Relaxed surfaces of Au8GeAs15 (P1)

Miller indices refer to the conventional cell with roughly a = 14.4 Å, b = 6.1 Å, c = 6.2 Å, alpha = 90.0°, beta = 90.0°, gamma = 90.0°. A slab's termination, or an adsorbate's site, needn't be the most stable one. Unless it was free, the lattice is the bulk crystal's, which may come from another functional.

A (100) slab (15 As, 8 Au and 1 Ge atoms), relaxed in RPBE with the first 12 atoms held:
24
Lattice="6.0493 0 0 0.0119 6.1552 0 0 0 26.5277" pbc="T T F"
As 3.862 1.824 10.842
As 2.225 4.901 10.839
Au 1.488 1.098 11.38
Au 4.601 4.181 11.354
As 0.813 3.4 12.147
As 5.261 0.318 12.16
As 2.188 0.338 14.316
As 3.796 3.423 14.393
Au 1.502 4.189 15.103
Au 4.465 1.135 15.158
Ge 0.811 1.842 15.632
As 5.211 4.932 15.685
As 5.244 2.904 6.985
As 0.846 5.984 6.986
Au 1.456 2.131 7.84
Au 4.633 5.208 7.84
As 3.858 1.416 8.348
As 2.229 4.492 8.345
As 0.832 1.449 18.148
As 5.243 4.521 18.186
Au 4.481 2.153 18.699
Au 1.591 5.242 18.7
As 2.208 2.922 19.533
As 3.858 6.006 19.545

A (100) slab (15 As, 8 Au and 1 Ge atoms), relaxed in RPBE with the first 12 atoms held:
24
Lattice="6.0493 0 0 0.0119 6.1552 0 0 0 26.5277" pbc="T T F"
As 5.244 2.904 5.735
As 0.846 5.984 5.736
Au 1.456 2.131 6.59
Au 4.633 5.208 6.59
As 3.858 1.416 7.098
As 2.229 4.492 7.095
As 3.862 1.824 9.592
As 2.225 4.901 9.589
Au 1.488 1.098 10.13
Au 4.601 4.181 10.104
As 5.261 0.318 10.91
As 0.813 3.4 10.897
As 1.687 0.814 15.875
As 3.319 3.893 15.947
Au 3.948 1.593 16.781
Au 1.047 4.651 16.756
Ge 0.327 2.267 17.256
As 4.721 5.378 17.309
As 0.309 1.961 19.794
As 4.73 5.032 19.822
Au 3.966 2.667 20.351
Au 1.075 5.755 20.351
As 3.334 0.361 21.189
As 1.691 3.431 21.174

A (100) slab (15 As, 8 Au and 1 Ge atoms), relaxed in RPBE with the first 12 atoms held:
24
Lattice="6.0493 0 0 0.0119 6.1552 0 0 0 26.5277" pbc="T T F"
As 2.208 2.922 5.745
As 3.858 6.006 5.733
Au 4.481 2.153 6.579
Au 1.591 5.242 6.577
As 0.832 1.449 7.13
As 5.243 4.521 7.091
Ge 0.811 1.842 9.646
As 5.211 4.932 9.592
Au 4.465 1.135 10.12
Au 1.502 4.189 10.175
As 3.796 3.423 10.884
As 2.188 0.338 10.962
As 5.343 0.177 15.648
As 0.938 3.256 15.645
Au 1.556 0.953 16.49
Au 4.727 4.03 16.491
As 3.954 1.67 17.003
As 2.33 4.746 17.004
As 3.957 1.311 19.502
As 2.336 4.387 19.502
Au 1.56 2.028 20.019
Au 4.733 5.105 20.018
As 5.348 2.801 20.865
As 0.947 5.88 20.86

A (100) slab with CO2H added as an adsorbate (15 As, 8 Au, 1 C, 1 Ge, 1 H and 2 O atoms), relaxed in RPBE with the first 12 atoms held:
28
Lattice="6.0493 0 0 0.0119 6.1552 0 0 0 26.5277" pbc="T T F"
As 5.244 2.904 5.735
As 0.846 5.984 5.736
Au 1.456 2.131 6.59
Au 4.633 5.208 6.59
As 3.858 1.416 7.098
As 2.229 4.492 7.095
As 3.862 1.824 9.592
As 2.225 4.901 9.589
Au 1.488 1.098 10.13
Au 4.601 4.181 10.104
As 5.261 0.318 10.91
As 0.813 3.4 10.897
As 1.832 0.76 15.327
As 3.469 3.856 15.487
Au 4.069 1.557 16.286
Au 1.202 4.643 16.265
Ge 0.445 2.275 16.631
As 4.88 5.367 16.783
As 0.468 1.841 19.188
As 4.924 4.991 19.323
Au 4.249 2.577 19.919
Au 1.25 5.752 19.927
As 1.944 3.4 20.398
As 3.554 0.286 20.773
H 1.599 3.073 21.854
O 5.88 1.296 24.334
C 4.906 1.954 24.371
O 3.935 2.614 24.41

A (100) slab with CO2H added as an adsorbate (15 As, 8 Au, 1 C, 1 Ge, 1 H and 2 O atoms), relaxed in RPBE with the first 12 atoms held:
28
Lattice="6.0493 0 0 0.0119 6.1552 0 0 0 26.5277" pbc="T T F"
As 2.208 2.922 5.745
As 3.858 6.006 5.733
Au 4.481 2.153 6.579
Au 1.591 5.242 6.577
As 0.832 1.449 7.13
As 5.243 4.521 7.091
Ge 0.811 1.842 9.646
As 5.211 4.932 9.592
Au 4.465 1.135 10.12
Au 1.502 4.189 10.175
As 3.796 3.423 10.884
As 2.188 0.338 10.962
As 5.376 0.129 15.665
As 0.975 3.214 15.666
Au 1.585 0.897 16.518
Au 4.75 3.987 16.523
As 3.991 1.612 17.021
As 2.338 4.674 17.071
As 3.898 1.012 19.545
As 2.293 4.143 19.611
Au 4.684 4.894 20.225
Au 1.606 1.72 20.262
As 5.364 2.564 20.806
As 0.963 5.556 21.097
C 4.862 2.115 22.78
H 4.82 4.017 23.095
O 4.758 0.98 23.174
O 4.69 3.182 23.591

A (100) slab (15 As, 8 Au and 1 Ge atoms), relaxed in RPBE with the first 12 atoms held:
24
Lattice="6.0493 0 0 0.0119 6.1552 0 0 0 26.5277" pbc="T T F"
As 2.208 2.922 5.745
As 3.858 6.006 5.733
Au 4.481 2.153 6.579
Au 1.591 5.242 6.577
As 0.832 1.449 7.13
As 5.243 4.521 7.091
Ge 0.811 1.842 9.646
As 5.211 4.932 9.592
Au 4.465 1.135 10.12
Au 1.502 4.189 10.175
As 3.796 3.423 10.884
As 2.188 0.338 10.962
As 0.959 3.072 16.08
As 5.37 6.148 16.082
Au 1.571 0.768 16.927
Au 4.746 3.845 16.927
As 3.97 1.486 17.441
As 2.348 4.562 17.442
As 3.969 1.125 19.943
As 2.347 4.201 19.944
Au 1.572 1.842 20.459
Au 4.746 4.919 20.459
As 5.358 2.615 21.304
As 0.96 5.694 21.303

A (100) slab with CO2H added as an adsorbate (15 As, 8 Au, 1 C, 1 Ge, 1 H and 2 O atoms), relaxed in RPBE with the first 12 atoms held:
28
Lattice="6.0493 0 0 0.0119 6.1552 0 0 0 26.5277" pbc="T T F"
As 5.244 2.904 5.735
As 0.846 5.984 5.736
Au 1.456 2.131 6.59
Au 4.633 5.208 6.59
As 3.858 1.416 7.098
As 2.229 4.492 7.095
As 3.862 1.824 9.592
As 2.225 4.901 9.589
Au 1.488 1.098 10.13
Au 4.601 4.181 10.104
As 5.261 0.318 10.91
As 0.813 3.4 10.897
As 1.819 0.771 15.74
As 3.449 3.865 15.898
Au 4.052 1.569 16.71
Au 1.186 4.656 16.684
Ge 0.434 2.287 17.044
As 4.86 5.375 17.201
As 0.419 1.84 19.61
As 4.873 4.992 19.723
Au 4.19 2.577 20.305
Au 1.203 5.757 20.362
As 1.905 3.397 20.827
As 3.516 0.289 21.186
O 1.812 2.902 22.684
O 5.974 4.125 23.163
C 0.837 3.386 23.475
H 0.991 2.997 24.504

A (100) slab with CO2H added as an adsorbate (15 As, 8 Au, 1 C, 1 Ge, 1 H and 2 O atoms), relaxed in RPBE with the first 12 atoms held:
28
Lattice="6.0493 0 0 0.0119 6.1552 0 0 0 26.5277" pbc="T T F"
As 2.208 2.922 5.745
As 3.858 6.006 5.733
Au 4.481 2.153 6.579
Au 1.591 5.242 6.577
As 0.832 1.449 7.13
As 5.243 4.521 7.091
Ge 0.811 1.842 9.646
As 5.211 4.932 9.592
Au 4.465 1.135 10.12
Au 1.502 4.189 10.175
As 3.796 3.423 10.884
As 2.188 0.338 10.962
As 5.315 0.229 15.627
As 0.909 3.319 15.633
Au 1.517 1.001 16.484
Au 4.685 4.091 16.491
As 3.924 1.716 16.977
As 2.273 4.778 17.042
As 3.839 1.116 19.481
As 2.229 4.26 19.574
Au 1.546 1.837 20.173
Au 4.619 5.016 20.228
As 5.328 2.667 20.75
As 0.904 5.688 21.053
O 5.132 2.038 22.563
O 3.288 3.318 23.052
C 4.156 2.522 23.351
H 4.256 2.069 24.36

A (100) slab (15 As, 8 Au and 1 Ge atoms), relaxed in RPBE with the first 12 atoms held:
24
Lattice="6.0493 0 0 0.0119 6.1552 0 0 0 26.5277" pbc="T T F"
As 5.244 2.904 5.735
As 0.846 5.984 5.736
Au 1.456 2.131 6.59
Au 4.633 5.208 6.59
As 3.858 1.416 7.098
As 2.229 4.492 7.095
As 3.862 1.824 9.592
As 2.225 4.901 9.589
Au 1.488 1.098 10.13
Au 4.601 4.181 10.104
As 5.261 0.318 10.91
As 0.813 3.4 10.897
As 1.738 0.869 16.187
As 3.378 3.943 16.273
Au 3.999 1.639 17.107
Au 1.11 4.701 17.079
Ge 0.383 2.312 17.574
As 4.782 5.424 17.62
As 0.358 2.012 20.113
As 4.78 5.084 20.14
Au 4.015 2.717 20.669
Au 1.123 5.803 20.671
As 3.384 0.406 21.501
As 1.739 3.476 21.493
